Relaxed surfaces of AgSnF5 (C2/c)

Miller indices refer to the conventional cell with roughly a = 9.7 Å, b = 7.1 Å, c = 8.3 Å, beta = 116.7°. A slab's termination, or an adsorbate's site, needn't be the most stable one. Unless it was free, the lattice is the bulk crystal's, which may come from another functional.

A (100) slab (6 Ag, 30 F and 6 Sn atoms), relaxed in r2SCAN:
42
Lattice="6.7228 0 0 0 8.1677 0 0 0 26.5969" pbc="T T F"
F 6.531 4.014 7.147
F 0.192 8.098 7.147
F 1.978 3.9 8.873
F 4.745 7.984 8.873
Sn 0.006 4.005 9.03
Sn 6.717 8.089 9.03
Ag 3.463 1.974 9.083
F 6.535 1.962 9.096
F 0.188 6.046 9.096
Ag 3.26 6.058 9.083
F 1.957 0.042 9.248
F 4.766 4.126 9.248
F 0.213 3.972 10.954
F 6.51 8.056 10.954
F 3.789 1.893 11.413
F 2.934 5.977 11.413
F 1.451 1.752 12.903
F 5.271 5.836 12.903
Sn 3.361 1.858 13.298
Ag 0.083 3.9 13.298
F 3.202 3.9 13.298
Sn 3.361 5.942 13.298
F 3.521 7.984 13.298
Ag 6.64 7.984 13.298
F 5.271 1.963 13.693
F 1.451 6.047 13.693
F 2.934 1.823 15.184
F 3.789 5.906 15.184
F 0.213 3.828 15.643
F 6.51 7.911 15.643
F 4.766 3.674 17.349
F 1.957 7.758 17.349
Ag 3.26 1.742 17.514
F 0.188 1.754 17.501
Ag 3.463 5.826 17.514
F 6.535 5.838 17.501
Sn 0.006 3.795 17.567
Sn 6.717 7.878 17.567
F 1.978 3.899 17.724
F 4.745 7.983 17.724
F 6.531 3.786 19.45
F 0.192 7.87 19.45

A (010) slab (8 Ag, 40 F and 8 Sn atoms), relaxed in r2SCAN:
56
Lattice="8.1677 0 0 -4.4519 8.4141 0 0 0 28.3057" pbc="T T F"
F 4.23 0.184 7.07
F 3.57 8.23 7.07
F 2.042 0 8.944
Sn 4.092 0.001 8.945
F -0.032 1.965 8.857
F -0.336 6.449 8.857
Sn 3.708 8.413 8.945
F 4.076 1.957 9.21
Ag -0.184 4.207 9.199
F 3.724 6.458 9.21
F 6.126 0 9.251
Ag 3.9 4.207 9.371
F 1.776 3.871 10.642
F -2.145 4.543 10.642
F 0.101 0.17 10.899
F -0.469 8.244 10.899
Ag 6.126 0 12.217
F 5.977 2.331 12.212
F 1.822 6.083 12.212
Ag 2.042 0 12.36
F 3.9 4.207 12.406
Sn -2.226 4.225 12.586
Sn 1.858 4.189 12.586
F -0.184 4.207 12.676
F 1.888 2.283 12.892
F -2.256 6.131 12.892
F 4.189 0.292 13.801
F 3.611 8.122 13.801
F 5.837 3.915 14.504
F 1.963 4.499 14.504
F -0.03 1.924 15.413
F -0.338 6.49 15.413
F 2.042 0 15.63
Sn 0 0.018 15.72
Sn -0.368 8.396 15.72
F 6.126 0 15.899
Ag -0.184 4.207 15.946
F 4.048 1.876 16.094
Ag 3.9 4.207 16.089
F 3.751 6.538 16.094
F 1.757 4.037 17.407
F -2.125 4.377 17.407
F 0.081 0.336 17.663
F -0.449 8.078 17.663
Ag 6.126 0 18.935
Ag 2.042 0 19.106
F 5.95 2.251 19.096
F 3.9 4.207 19.055
F 1.85 6.164 19.096
F 1.89 2.242 19.449
F -0.184 4.207 19.361
Sn 1.866 4.208 19.36
Sn 5.934 4.206 19.36
F -2.258 6.172 19.449
F 5.796 4.023 21.236
F 2.004 4.391 21.236

A (201) slab (8 Ag, 40 F and 8 Sn atoms), relaxed in r2SCAN with the first 26 atoms held:
56
Lattice="6.7228 0 0 3.3614 10.8725 0 0 0 28.9914" pbc="T T F"
F 1.451 3.061 11.83
F 6.316 9.766 11.941
Sn 3.361 3.341 12.125
F 3.768 7.789 12.31
F 5.272 3.622 12.421
F 3.567 1.458 12.915
Ag 6.623 1.458 12.915
F 8.634 10.167 13.41
F 7.129 6 13.521
Sn 6.723 10.448 13.706
F 2.955 4.023 13.89
F 4.812 10.728 14.001
Ag 3.461 8.565 14.496
F 6.517 8.565 14.496
F 4.812 6.402 14.99
F 6.316 2.234 15.101
Sn 6.723 6.682 15.286
F 3.768 0.258 15.47
F 8.634 6.963 15.582
Ag 3.262 4.799 16.076
F 6.928 4.799 16.076
F 1.911 2.636 16.57
F 3.768 9.341 16.681
Sn 6.723 2.916 16.866
F 6.316 7.364 17.051
F 4.812 3.197 17.162
F 4.58 10.769 7.952
F 5.386 1.319 8.348
F 8.582 9.439 8.332
F 3.335 6.421 8.761
Ag 3.109 0.789 9.048
Sn 9.772 10.76 9.179
Ag 6.779 8.909 9.809
F 3.976 9.01 9.908
F 0.893 0.855 10.397
F 3.72 2.648 10.359
F 5.495 6.789 10.439
Sn 3.539 7.105 10.517
F 8.309 7.274 10.716
F 8.476 10.748 10.657
F 3.216 5.216 11.339
Ag 6.963 5.166 11.341
Ag 3.477 1.085 17.649
F 6.511 1.032 17.671
F 8.156 9.835 18.155
F 3.265 5.41 18.383
Sn 3.38 10.015 18.447
F 7.116 3.638 18.587
F 5.324 10.331 18.671
F 3.603 8.043 18.957
Ag 6.632 8.271 19.254
Sn 3.368 6.314 20.071
F 9.779 10.502 20.253
F 8.399 7.14 20.475
F 5.166 6.811 20.558
F 3.222 4.877 21.286
